Relaxed structures from a DFT study of CCCCC adsorbed on Si-terminated tetragonal WSi2(112)

They can include metastable forms and reference structures, such as a clean host or a free molecule. Learned potentials proposed many of the starting structures, and made any amorphous part.

A slab (C5Si60W24), relaxed in rev-vdW-DF2 with the first 48 atoms held:
89
Lattice="12.8777 0 0 -3.2607 9.6582 0 0 0 22.5" pbc="T T F"
Si 3.079 3.092 6
Si 9.518 3.092 6
Si -0.154 6.311 6
Si 6.285 6.311 6
Si 3.051 9.531 6
Si 9.49 9.531 6
Si 5.51 2.3 6.67
Si 11.949 2.3 6.67
Si 2.276 5.519 6.67
Si 8.715 5.519 6.67
Si -0.957 8.739 6.67
Si 5.482 8.739 6.67
W 1.479 1.485 7.322
W 7.918 1.485 7.322
W 4.685 4.705 7.322
W 11.124 4.705 7.322
W 1.451 7.924 7.322
W 7.89 7.924 7.322
Si 3.887 0.671 7.973
Si 10.326 0.671 7.973
Si 0.654 3.89 7.973
Si 7.093 3.89 7.973
Si 3.86 7.109 7.973
Si 10.299 7.109 7.973
Si 3.085 3.098 8.643
Si 9.524 3.098 8.643
Si -0.148 6.317 8.643
Si 6.29 6.317 8.643
Si 3.057 9.537 8.643
Si 9.496 9.537 8.643
W 5.493 2.283 9.294
W 11.932 2.283 9.294
W 2.26 5.503 9.294
W 8.699 5.503 9.294
W -0.973 8.722 9.294
W 5.465 8.722 9.294
Si 1.462 1.468 9.946
Si 7.901 1.468 9.946
Si 4.668 4.688 9.946
Si 11.107 4.688 9.946
Si 1.435 7.907 9.946
Si 7.874 7.907 9.946
Si 3.893 0.676 10.616
Si 10.332 0.676 10.616
Si 0.66 3.896 10.616
Si 7.099 3.896 10.616
Si 3.866 7.115 10.616
Si 10.304 7.115 10.616
W 3.064 3.091 11.284
W 9.518 3.086 11.29
W -0.145 6.318 11.259
W 6.29 6.311 11.299
W 3.048 9.515 11.262
W 9.493 9.534 11.303
Si 5.492 2.309 11.873
Si 11.933 2.296 11.905
Si 2.243 5.535 11.894
Si -0.971 8.729 11.929
Si 5.491 8.714 11.883
Si 8.721 5.466 12.006
Si 11.162 4.736 12.502
Si 7.855 1.432 12.595
Si 1.489 7.936 12.623
Si 7.896 7.912 12.745
Si 1.449 1.475 12.79
Si 4.662 4.674 12.758
W 3.914 0.699 13.174
W 10.328 0.703 13.194
W 7.081 3.867 13.177
W 0.669 3.967 13.189
W 3.895 7.139 13.208
W 10.373 7.094 13.172
Si 3.063 3.044 13.89
Si 6.297 6.291 13.898
Si 3.016 9.512 13.88
Si 12.654 0.066 13.994
Si 9.131 2.734 14.162
Si -0.266 6.21 14.343
Si 5.591 2.272 14.365
Si 11.809 2.631 14.428
Si 2.433 5.441 14.377
Si 5.419 8.883 14.383
Si -0.608 8.611 14.481
Si 8.617 5.949 14.748
C -2.454 8.509 14.967
C 10.382 3.558 15.238
C 10.151 4.882 15.327
C -1.917 6.089 15.294
C 10.003 7.208 15.365

A slab (C5Si60W24), relaxed in rev-vdW-DF2 with the first 48 atoms held:
89
Lattice="12.8777 0 0 -3.2607 9.6582 0 0 0 22.5" pbc="T T F"
Si 3.079 3.092 6
Si 9.518 3.092 6
Si -0.154 6.311 6
Si 6.285 6.311 6
Si 3.051 9.531 6
Si 9.49 9.531 6
Si 5.51 2.3 6.67
Si 11.949 2.3 6.67
Si 2.276 5.519 6.67
Si 8.715 5.519 6.67
Si -0.957 8.739 6.67
Si 5.482 8.739 6.67
W 1.479 1.485 7.322
W 7.918 1.485 7.322
W 4.685 4.705 7.322
W 11.124 4.705 7.322
W 1.451 7.924 7.322
W 7.89 7.924 7.322
Si 3.887 0.671 7.973
Si 10.326 0.671 7.973
Si 0.654 3.89 7.973
Si 7.093 3.89 7.973
Si 3.86 7.109 7.973
Si 10.299 7.109 7.973
Si 3.085 3.098 8.643
Si 9.524 3.098 8.643
Si -0.148 6.317 8.643
Si 6.29 6.317 8.643
Si 3.057 9.537 8.643
Si 9.496 9.537 8.643
W 5.493 2.283 9.294
W 11.932 2.283 9.294
W 2.26 5.503 9.294
W 8.699 5.503 9.294
W -0.973 8.722 9.294
W 5.465 8.722 9.294
Si 1.462 1.468 9.946
Si 7.901 1.468 9.946
Si 4.668 4.688 9.946
Si 11.107 4.688 9.946
Si 1.435 7.907 9.946
Si 7.874 7.907 9.946
Si 3.893 0.676 10.616
Si 10.332 0.676 10.616
Si 0.66 3.896 10.616
Si 7.099 3.896 10.616
Si 3.866 7.115 10.616
Si 10.304 7.115 10.616
W 3.07 3.08 11.25
W 9.53 3.095 11.257
W -0.154 6.323 11.284
W 6.286 6.302 11.309
W 3.044 9.536 11.302
W 9.488 9.525 11.268
Si 5.501 2.286 11.913
Si 11.938 2.312 11.862
Si 8.721 5.552 11.884
Si -0.956 8.738 11.867
Si 2.264 5.483 11.976
Si 5.487 8.703 11.951
Si 1.411 1.447 12.636
Si 7.931 1.508 12.577
Si 1.41 7.936 12.641
Si 4.662 4.651 12.651
Si 11.104 4.685 12.736
Si 7.833 7.88 12.906
W 7.199 3.877 13.128
W 10.355 0.714 13.182
W 3.89 0.78 13.214
W 0.62 3.886 13.154
W 3.864 7.122 13.187
W 10.373 7.147 13.191
Si 9.512 3.051 13.868
Si -0.103 6.293 13.883
Si 9.455 9.51 13.889
Si 2.769 2.936 14.016
Si 6.531 6.134 14.056
Si 2.817 9.597 14.198
Si 12.031 2.305 14.353
Si 5.399 2.754 14.431
Si 8.953 5.429 14.389
Si -1.006 8.921 14.354
Si 5.251 9.341 14.497
C 4.074 4.058 14.652
Si 2.151 6.324 14.933
C 3.886 5.447 14.962
C 4.956 6.432 15.062
C 3.045 7.969 15.133
C 4.493 7.794 15.246
